Relaxed structures from a DFT study of interstitial B at the I2 stacking fault on (0001) in Ru (P63/mmc)

They can include metastable forms and reference structures, such as a clean host or a free molecule. Learned potentials proposed many of the starting structures, and made any amorphous part.

A guest at one site (BRu144), relaxed in r2SCAN:
145
Lattice="8.1128 -4.6839 0 0 9.3679 0 -1.3521 -0.7807 25.6536" pbc="T T T"
Ru 6.763 -3.903 2.085
Ru 2.706 -1.56 2.08
Ru 5.41 -1.559 2.082
Ru 1.353 0.781 2.086
Ru 4.058 0.781 2.081
Ru 6.761 0.781 2.083
Ru 0.002 3.123 2.08
Ru 2.705 3.125 2.081
Ru 5.411 3.124 2.081
Ru 1.354 5.465 2.082
Ru 4.057 5.465 2.083
Ru 0.001 7.808 2.085
Ru 4.062 -2.341 4.208
Ru 6.762 -2.339 4.214
Ru 0.004 0.002 4.207
Ru 2.709 0.004 4.213
Ru 5.412 0.002 4.213
Ru 1.358 2.344 4.213
Ru 4.058 2.343 4.208
Ru 6.765 2.342 4.214
Ru 0.004 4.688 4.208
Ru 2.707 4.686 4.213
Ru 5.411 4.688 4.214
Ru 1.355 7.026 4.214
Ru 6.76 -3.902 6.344
Ru 2.706 -1.562 6.332
Ru 1.354 0.782 6.346
Ru 0 3.125 6.332
Ru 5.407 3.122 6.331
Ru 0.001 7.806 6.344
Ru 5.408 -1.56 6.351
Ru 4.058 0.781 6.35
Ru 6.761 0.78 6.351
Ru 2.706 3.124 6.35
Ru 1.353 5.463 6.351
Ru 4.056 5.466 6.351
Ru 0.001 0.001 8.443
Ru 4.058 -2.341 8.453
Ru 6.766 -2.329 8.458
Ru 2.716 -0.008 8.456
Ru 5.41 0.001 8.465
Ru 4.059 2.343 8.451
Ru 6.749 2.34 8.456
Ru 1.351 2.356 8.456
Ru 0.001 4.685 8.453
Ru 2.706 4.685 8.465
Ru 5.401 4.675 8.456
Ru 1.366 7.024 8.458
Ru 6.646 -3.845 10.539
Ru 1.454 0.84 10.538
Ru -0.007 7.679 10.539
Ru 2.717 -1.577 10.592
Ru 5.395 -1.575 10.608
Ru 4.043 0.784 10.607
Ru 6.763 0.777 10.609
Ru -0.008 3.142 10.592
Ru 2.7 3.109 10.607
Ru 5.379 3.106 10.592
Ru 1.333 5.461 10.608
Ru 4.055 5.469 10.609
B 0 0 11.721
Ru 5.396 -3.106 12.85
Ru 4.058 -0.785 12.833
Ru 6.779 -0.777 12.834
Ru 5.412 1.575 12.835
Ru 1.349 3.907 12.833
Ru 4.07 3.9 12.835
Ru 0.008 6.226 12.85
Ru 2.717 6.259 12.834
Ru 1.466 -0.838 12.903
Ru 2.734 1.578 12.85
Ru 0.007 1.689 12.903
Ru 6.658 3.844 12.905
Ru 4.055 -2.343 14.989
Ru 6.747 -2.34 14.984
Ru -0.001 -0.001 15
Ru 2.711 0.009 14.986
Ru 5.407 -0.001 14.977
Ru 1.363 2.344 14.986
Ru 4.054 2.341 14.991
Ru 6.762 2.328 14.986
Ru -0.002 4.683 14.989
Ru 2.702 4.683 14.977
Ru 5.397 4.692 14.986
Ru 1.347 7.013 14.984
Ru 5.406 -3.121 17.111
Ru 1.352 -0.782 17.098
Ru 4.056 -0.782 17.091
Ru 6.76 -0.779 17.091
Ru -0.001 1.562 17.098
Ru 2.706 1.562 17.111
Ru 5.407 1.56 17.092
Ru 1.351 3.904 17.091
Ru 4.054 3.903 17.092
Ru 6.758 3.902 17.096
Ru 0 6.243 17.111
Ru 2.705 6.244 17.091
Ru 4.051 -2.343 19.234
Ru 6.757 -2.342 19.228
Ru -0.004 -0.002 19.235
Ru 2.702 -0.004 19.229
Ru 5.405 -0.002 19.23
Ru 1.347 2.342 19.229
Ru 4.055 2.341 19.234
Ru 6.754 2.34 19.229
Ru -0.004 4.68 19.234
Ru 2.701 4.682 19.23
Ru 5.403 4.68 19.229
Ru 1.35 7.023 19.228
Ru 5.407 -3.124 21.362
Ru 1.35 -0.781 21.357
Ru 4.055 -0.781 21.36
Ru 6.758 -0.781 21.361
Ru -0.001 1.56 21.357
Ru 2.702 1.56 21.362
Ru 5.407 1.559 21.362
Ru 1.351 3.903 21.36
Ru 4.054 3.903 21.362
Ru 6.76 3.903 21.357
Ru -0.002 6.245 21.362
Ru 2.703 6.243 21.361
Ru 4.053 -2.343 23.487
Ru 6.759 -2.344 23.483
Ru -0.002 -0.001 23.491
Ru 2.701 -0.002 23.485
Ru 5.406 -0.001 23.489
Ru 1.349 2.34 23.485
Ru 4.055 2.341 23.485
Ru 6.758 2.341 23.484
Ru -0.002 4.682 23.487
Ru 2.702 4.683 23.489
Ru 5.406 4.682 23.484
Ru 1.35 7.026 23.483
Ru 2.707 -3.122 25.609
Ru 5.41 -3.122 25.613
Ru -1.35 -0.779 25.605
Ru 1.354 -0.779 25.612
Ru 4.058 -0.78 25.607
Ru 0.003 1.562 25.612
Ru 2.706 1.562 25.611
Ru 5.411 1.563 25.611
Ru -1.35 3.906 25.609
Ru 1.354 3.905 25.607
Ru 4.059 3.905 25.611
Ru 0.001 6.247 25.613

A guest at one site (BRu144), relaxed in r2SCAN:
145
Lattice="8.1128 -4.6839 0 0 9.3679 0 -1.3521 -0.7807 25.6536" pbc="T T T"
Ru 6.762 -3.903 2.085
Ru 2.706 -1.561 2.084
Ru 5.41 -1.561 2.082
Ru 1.353 0.782 2.085
Ru 4.058 0.782 2.086
Ru 6.762 0.782 2.084
Ru 0.002 3.123 2.085
Ru 2.706 3.123 2.08
Ru 5.409 3.123 2.083
Ru 1.355 5.465 2.086
Ru 4.057 5.465 2.083
Ru 0.002 7.808 2.082
Ru 4.06 -2.341 4.215
Ru 6.765 -2.341 4.215
Ru 0.003 0.003 4.215
Ru 2.708 0.003 4.211
Ru 5.413 0.003 4.214
Ru 1.357 2.344 4.216
Ru 4.06 2.344 4.215
Ru 6.764 2.344 4.215
Ru 0.004 4.685 4.211
Ru 2.708 4.685 4.215
Ru 5.411 4.685 4.212
Ru 1.357 7.027 4.214
Ru 6.761 -3.903 6.348
Ru 2.705 -1.561 6.345
Ru 5.409 -1.562 6.339
Ru 6.762 0.781 6.345
Ru 2.705 3.123 6.343
Ru 0 7.806 6.339
Ru 1.352 0.78 6.351
Ru 4.058 0.78 6.352
Ru 0 3.123 6.351
Ru 5.411 3.122 6.351
Ru 1.352 5.466 6.352
Ru 4.058 5.466 6.351
Ru 4.058 -2.331 8.454
Ru 6.754 -2.345 8.453
Ru -0.006 -0.005 8.453
Ru 2.706 0.001 8.457
Ru 5.419 -0.006 8.453
Ru 1.349 2.34 8.457
Ru 4.062 2.341 8.455
Ru 6.772 2.338 8.454
Ru 0.002 4.685 8.457
Ru 2.706 4.689 8.455
Ru 5.411 4.685 8.457
Ru 1.353 7.038 8.453
Ru 6.772 -3.897 10.59
Ru 2.697 -1.587 10.587
Ru 5.398 -1.568 10.588
Ru 1.323 0.789 10.594
Ru 4.072 0.788 10.592
Ru 6.735 0.786 10.587
Ru -0.007 3.092 10.594
Ru 2.696 3.118 10.567
Ru 5.401 3.094 10.588
Ru 1.366 5.474 10.592
Ru 4.028 5.472 10.588
Ru -0.01 7.8 10.588
Ru 2.711 1.399 12.714
Ru 1.215 3.99 12.714
Ru 4.203 3.988 12.716
Ru 4.068 -0.788 12.849
Ru -0.018 1.551 12.812
Ru 5.441 1.552 12.811
Ru 0 6.259 12.849
Ru 2.713 6.278 12.811
Ru 5.428 -3.11 12.851
Ru 1.357 -0.789 12.852
Ru 6.756 -0.773 12.852
Ru 6.781 3.913 12.851
B 2.708 3.124 13.742
Ru 4.047 -2.348 14.975
Ru 6.767 -2.348 14.976
Ru -0.002 0.008 14.976
Ru 2.702 -0.016 14.985
Ru 5.406 0.009 14.975
Ru 1.286 2.303 15.022
Ru 4.12 2.304 15.025
Ru 6.75 2.336 14.975
Ru -0.015 4.69 14.985
Ru 5.419 4.69 14.985
Ru 2.704 4.758 15.025
Ru 1.359 7.019 14.975
Ru 5.411 -3.121 17.097
Ru 1.351 -0.784 17.096
Ru 4.058 -0.784 17.096
Ru 6.757 -0.78 17.096
Ru -0.012 1.554 17.126
Ru 2.704 1.55 17.107
Ru 5.421 1.554 17.128
Ru 1.343 3.908 17.107
Ru 4.065 3.908 17.108
Ru 6.763 3.904 17.097
Ru -0.002 6.248 17.096
Ru 2.704 6.259 17.128
Ru 4.056 -2.342 19.234
Ru 6.755 -2.344 19.235
Ru -0.004 -0.004 19.235
Ru 2.701 -0.004 19.234
Ru 5.406 -0.005 19.234
Ru 1.348 2.339 19.229
Ru 4.054 2.339 19.23
Ru 6.761 2.341 19.234
Ru -0.005 4.683 19.234
Ru 2.701 4.683 19.23
Ru 5.407 4.683 19.235
Ru 1.347 7.025 19.234
Ru 5.408 -3.125 21.365
Ru 1.352 -0.781 21.363
Ru 4.054 -0.781 21.364
Ru 6.761 -0.781 21.363
Ru 0 1.561 21.366
Ru 2.703 1.561 21.361
Ru 5.406 1.561 21.366
Ru 1.351 3.902 21.361
Ru 4.055 3.902 21.359
Ru 6.758 3.904 21.365
Ru -0.001 6.243 21.364
Ru 2.703 6.242 21.366
Ru 4.054 -2.344 23.488
Ru 6.759 -2.344 23.49
Ru -0.002 -0.001 23.49
Ru 2.702 0 23.493
Ru 5.407 -0.001 23.488
Ru 1.35 2.341 23.491
Ru 4.054 2.34 23.492
Ru 6.758 2.34 23.488
Ru -0.001 4.682 23.493
Ru 2.702 4.682 23.492
Ru 5.406 4.682 23.493
Ru 1.351 7.024 23.488
Ru 2.707 -3.122 25.616
Ru 5.412 -3.121 25.613
Ru -1.349 -0.779 25.613
Ru 1.355 -0.78 25.612
Ru 4.059 -0.78 25.613
Ru 0.001 1.562 25.616
Ru 2.707 1.562 25.613
Ru 5.411 1.562 25.616
Ru -1.35 3.905 25.612
Ru 1.354 3.905 25.613
Ru 4.06 3.905 25.611
Ru 0.002 6.247 25.613

A guest at one site (BRu144), relaxed in r2SCAN:
145
Lattice="8.1128 -4.6839 0 0 9.3679 0 -1.3521 -0.7807 25.6536" pbc="T T T"
Ru 6.757 -3.902 2.076
Ru 2.705 -1.562 2.081
Ru 5.41 -1.564 2.076
Ru 1.352 0.781 2.083
Ru 4.058 0.781 2.083
Ru 6.765 0.783 2.076
Ru 0 3.124 2.081
Ru 2.705 3.124 2.083
Ru 5.41 3.124 2.08
Ru 1.35 5.467 2.076
Ru 4.06 5.468 2.076
Ru 0 7.803 2.076
Ru 4.061 -2.342 4.212
Ru 6.761 -2.341 4.212
Ru -0.018 -0.01 4.182
Ru 2.707 -0.01 4.203
Ru 5.431 -0.01 4.183
Ru 1.345 2.35 4.203
Ru 4.069 2.35 4.203
Ru 6.765 2.343 4.212
Ru 0.002 4.688 4.212
Ru 2.707 4.709 4.183
Ru 5.412 4.688 4.212
Ru 1.353 7.026 4.212
Ru 2.702 -1.587 6.347
Ru 1.25 0.722 6.294
Ru 4.156 0.723 6.295
Ru -0.023 3.134 6.347
Ru 5.43 3.135 6.347
Ru 2.704 3.238 6.295
Ru 6.759 -3.911 6.363
Ru 5.414 -1.559 6.363
Ru 6.762 0.773 6.361
Ru 1.357 5.469 6.363
Ru 4.05 5.47 6.361
Ru -0.008 7.809 6.363
B 2.703 1.561 7.41
Ru 4.052 -2.345 8.483
Ru 6.761 -2.334 8.484
Ru 2.703 -0.102 8.547
Ru -0.019 -0.011 8.498
Ru 5.43 -0.011 8.497
Ru 6.762 2.349 8.482
Ru 1.263 2.393 8.547
Ru 4.148 2.395 8.544
Ru -0.005 4.682 8.483
Ru 2.705 4.708 8.497
Ru 5.415 4.682 8.482
Ru 1.358 7.023 8.484
Ru 6.75 -3.912 10.627
Ru 5.399 -1.567 10.627
Ru 1.326 0.766 10.637
Ru 4.063 0.765 10.637
Ru 6.751 0.774 10.626
Ru 2.694 3.136 10.637
Ru 1.342 5.459 10.627
Ru 4.046 5.46 10.626
Ru -0.013 7.802 10.627
Ru 2.696 -1.589 10.664
Ru -0.028 3.13 10.664
Ru 5.42 3.129 10.664
Ru 2.714 1.567 12.848
Ru 5.418 -3.118 12.854
Ru 1.36 -0.777 12.859
Ru 4.065 -0.775 12.858
Ru 6.765 -0.776 12.859
Ru 0.007 1.567 12.859
Ru 5.414 1.568 12.859
Ru 1.361 3.908 12.858
Ru 4.064 3.905 12.859
Ru 6.773 3.911 12.858
Ru 2.71 6.247 12.859
Ru 0.009 6.252 12.854
Ru 4.055 -2.344 14.987
Ru 6.757 -2.343 14.988
Ru -0.002 -0.001 14.992
Ru 2.702 -0.001 14.986
Ru 5.406 0 14.991
Ru 1.35 2.341 14.986
Ru 4.053 2.341 14.986
Ru 6.759 2.34 14.987
Ru -0.002 4.684 14.987
Ru 2.702 4.682 14.991
Ru 5.406 4.684 14.987
Ru 1.349 7.024 14.988
Ru 5.407 -3.123 17.096
Ru 1.352 -0.781 17.094
Ru 4.055 -0.78 17.094
Ru 6.76 -0.781 17.095
Ru 0 1.562 17.094
Ru 2.702 1.561 17.093
Ru 5.407 1.562 17.095
Ru 1.351 3.902 17.094
Ru 4.056 3.902 17.095
Ru 6.76 3.903 17.094
Ru -0.001 6.245 17.096
Ru 2.703 6.246 17.095
Ru 4.052 -2.344 19.229
Ru 6.758 -2.344 19.228
Ru -0.004 -0.002 19.228
Ru 2.7 -0.002 19.229
Ru 5.405 -0.002 19.229
Ru 1.348 2.339 19.229
Ru 4.052 2.34 19.227
Ru 6.756 2.34 19.229
Ru -0.004 4.682 19.229
Ru 2.7 4.682 19.229
Ru 5.404 4.681 19.229
Ru 1.348 7.025 19.228
Ru 5.407 -3.123 21.358
Ru 1.35 -0.781 21.359
Ru 4.054 -0.781 21.357
Ru 6.759 -0.782 21.358
Ru -0.002 1.561 21.359
Ru 2.703 1.561 21.358
Ru 5.406 1.561 21.358
Ru 1.35 3.902 21.357
Ru 4.054 3.902 21.358
Ru 6.759 3.902 21.357
Ru -0.002 6.245 21.358
Ru 2.702 6.245 21.358
Ru 4.054 -2.343 23.482
Ru 6.758 -2.344 23.48
Ru -0.003 -0.002 23.481
Ru 2.702 -0.001 23.48
Ru 5.406 -0.002 23.482
Ru 1.35 2.341 23.48
Ru 4.053 2.34 23.48
Ru 6.757 2.341 23.482
Ru -0.002 4.683 23.482
Ru 2.701 4.683 23.482
Ru 5.406 4.682 23.482
Ru 1.349 7.025 23.48
Ru 2.705 -3.121 25.605
Ru 5.411 -3.121 25.605
Ru -1.349 -0.779 25.605
Ru 1.354 -0.779 25.606
Ru 4.057 -0.779 25.605
Ru 6.762 -0.781 25.605
Ru 0.002 1.563 25.606
Ru 2.705 1.562 25.606
Ru 5.408 1.563 25.605
Ru 1.354 3.903 25.605
Ru 4.058 3.903 25.605
Ru 0.003 6.247 25.605

A guest at one site (BRu144), relaxed in r2SCAN:
145
Lattice="8.1128 -4.6839 0 0 9.3679 0 -1.3521 -0.7807 25.6536" pbc="T T T"
Ru 2.705 -0.11 0.027
Ru 1.258 2.398 0.027
Ru 4.154 2.398 0.025
Ru 6.76 -3.902 2.105
Ru 2.705 -1.584 2.137
Ru 5.409 -1.563 2.105
Ru 1.343 0.776 2.116
Ru 4.068 0.775 2.115
Ru 6.764 0.783 2.105
Ru -0.019 3.135 2.137
Ru 2.705 3.135 2.115
Ru 5.43 3.135 2.136
Ru 1.351 5.466 2.105
Ru 4.06 5.466 2.105
Ru 0.001 7.805 2.105
Ru 4.063 -2.342 4.242
Ru 6.76 -2.342 4.241
Ru 0.001 0.001 4.239
Ru 2.708 0.001 4.236
Ru 5.413 0.001 4.238
Ru 1.355 2.345 4.236
Ru 4.06 2.344 4.235
Ru 6.768 2.343 4.242
Ru 0.003 4.69 4.242
Ru 2.707 4.687 4.238
Ru 5.413 4.69 4.242
Ru 1.351 7.025 4.241
Ru 6.762 -3.904 6.377
Ru 2.703 -1.561 6.377
Ru 5.408 -1.56 6.377
Ru 1.353 0.781 6.375
Ru 4.056 0.781 6.375
Ru 6.759 0.78 6.375
Ru 0 3.122 6.377
Ru 2.704 3.122 6.375
Ru 5.407 3.122 6.376
Ru 1.353 5.464 6.377
Ru 4.055 5.464 6.375
Ru 0 7.808 6.377
Ru 4.057 -2.342 8.484
Ru 6.762 -2.341 8.483
Ru 0.002 0.001 8.485
Ru 2.705 0.001 8.484
Ru 5.409 0.001 8.485
Ru 1.353 2.343 8.484
Ru 4.058 2.343 8.483
Ru 6.762 2.343 8.484
Ru 0 4.684 8.484
Ru 2.705 4.684 8.485
Ru 5.41 4.684 8.484
Ru 1.353 7.026 8.483
Ru 6.753 -3.91 10.611
Ru 2.696 -1.565 10.612
Ru 5.398 -1.565 10.611
Ru 1.341 0.774 10.609
Ru 4.048 0.775 10.61
Ru 6.749 0.775 10.61
Ru -0.008 3.118 10.612
Ru 2.695 3.118 10.61
Ru 5.4 3.118 10.613
Ru 1.344 5.457 10.611
Ru 4.046 5.458 10.61
Ru -0.01 7.803 10.611
Ru 5.419 -3.117 12.836
Ru 1.361 -0.777 12.837
Ru 4.064 -0.776 12.834
Ru 6.771 -0.777 12.836
Ru 0.008 1.567 12.837
Ru 2.715 1.568 12.837
Ru 5.416 1.568 12.836
Ru 1.36 3.907 12.834
Ru 4.066 3.907 12.836
Ru 6.769 3.908 12.834
Ru 0.01 6.252 12.836
Ru 2.712 6.253 12.836
Ru 4.056 -2.342 14.962
Ru 6.76 -2.343 14.961
Ru -0.002 -0.001 14.963
Ru 2.703 -0.001 14.962
Ru 5.407 -0.001 14.963
Ru 1.351 2.341 14.962
Ru 4.054 2.341 14.961
Ru 6.759 2.341 14.963
Ru 0 4.683 14.962
Ru 2.703 4.684 14.963
Ru 5.407 4.683 14.963
Ru 1.351 7.026 14.961
Ru 5.409 -3.122 17.071
Ru 1.352 -0.78 17.071
Ru 4.056 -0.78 17.07
Ru 6.76 -0.782 17.069
Ru 0 1.561 17.071
Ru 2.703 1.561 17.072
Ru 5.407 1.562 17.069
Ru 1.353 3.903 17.07
Ru 4.056 3.902 17.069
Ru 6.762 3.904 17.07
Ru 0.001 6.246 17.071
Ru 2.703 6.246 17.069
Ru 4.053 -2.348 19.204
Ru 6.756 -2.343 19.208
Ru -0.003 -0.002 19.211
Ru 2.701 -0.003 19.21
Ru 5.409 0 19.205
Ru 1.348 2.341 19.21
Ru 4.055 2.341 19.207
Ru 6.756 2.336 19.204
Ru -0.007 4.684 19.204
Ru 2.705 4.685 19.205
Ru 5.401 4.683 19.204
Ru 1.349 7.023 19.208
Ru 5.405 -3.125 21.341
Ru 1.351 -0.793 21.331
Ru 4.075 -0.793 21.309
Ru 6.76 -0.779 21.341
Ru -0.012 1.566 21.331
Ru 2.713 1.566 21.33
Ru 5.409 1.56 21.341
Ru 1.351 3.926 21.309
Ru 4.055 3.905 21.341
Ru 6.739 3.891 21.31
Ru -0.004 6.244 21.341
Ru 2.706 6.244 21.341
Ru -0.098 -0.056 23.421
Ru 2.798 -0.056 23.419
Ru 1.351 2.451 23.419
Ru 4.06 -2.339 23.481
Ru 6.737 -2.331 23.467
Ru 5.406 -0.009 23.481
Ru 6.751 2.345 23.481
Ru 4.075 2.353 23.468
Ru 0.004 4.686 23.481
Ru 2.695 4.687 23.481
Ru 5.406 4.675 23.481
Ru 1.349 7 23.467
B 1.352 0.781 24.55
Ru 5.411 -3.113 25.619
Ru 4.08 -0.791 25.633
Ru 6.756 -0.783 25.619
Ru 5.411 1.57 25.619
Ru 1.355 3.929 25.633
Ru 4.065 3.901 25.619
Ru 6.742 3.892 25.632
Ru 0.009 6.243 25.619
Ru 2.7 6.243 25.619
